Relaxed surfaces of SiW4B4 (Immm)

Miller indices refer to the conventional cell with roughly a = 3.1 Å, b = 3.2 Å, c = 19.3 Å. A slab's termination, or an adsorbate's site, needn't be the most stable one. Unless it was free, the lattice is the bulk crystal's, which may come from another functional.

A (001) slab (16 B, 4 Si and 16 W atoms), relaxed in r2SCAN:
36
Lattice="4.4083 0 0 0.0739 4.4077 0 0 0 34.2519" pbc="T T F"
Si 0 0 7.538
W 2.204 0 8.932
W 0.037 2.204 8.932
B 2.241 2.204 9.564
B 0 0 9.678
B 3.315 1.111 10.635
B 1.167 3.296 10.635
W 1.136 1.118 11.376
W 3.346 3.29 11.376
W 3.324 1.102 13.121
W 1.158 3.305 13.121
B 1.122 1.104 13.865
B 3.36 3.304 13.865
B 2.204 0 14.871
B 0.037 2.204 14.871
W 0 0 15.601
W 2.241 2.204 15.602
Si 2.204 0 17.126
Si 0.037 2.204 17.126
W 0 0 18.65
W 2.241 2.204 18.651
B 2.204 0 19.381
B 0.037 2.204 19.381
B 1.119 1.1 20.386
B 3.364 3.308 20.386
W 3.325 1.101 21.131
W 1.157 3.306 21.131
W 1.105 1.086 22.876
W 3.377 3.321 22.876
B 3.334 1.093 23.616
B 1.148 3.315 23.616
B 2.241 2.204 24.574
B 0 0 24.688
W 2.204 0 25.32
W 0.037 2.204 25.32
Si 2.241 2.204 26.714

A (001) slab (8 B, 2 Si and 8 W atoms), relaxed in r2SCAN with the first 9 atoms held:
18
Lattice="3.0909 0 0 0 3.1432 0 0 0 32.7238" pbc="T T F"
W 1.545 0 13.12
B 0 1.572 13.865
B 1.545 1.572 14.868
W 0 0 15.598
Si 1.545 1.572 17.126
W 0 0 18.654
B 1.545 1.572 19.384
B 0 1.572 20.387
W 1.545 0 21.132
Si 0 0 7.386
W 1.545 1.572 8.922
B 0 0 9.626
B 1.545 0 10.636
W 0 1.572 11.369
W 0 1.572 22.865
B 1.545 0 23.639
B 0 0 24.791
W 1.545 1.572 25.221
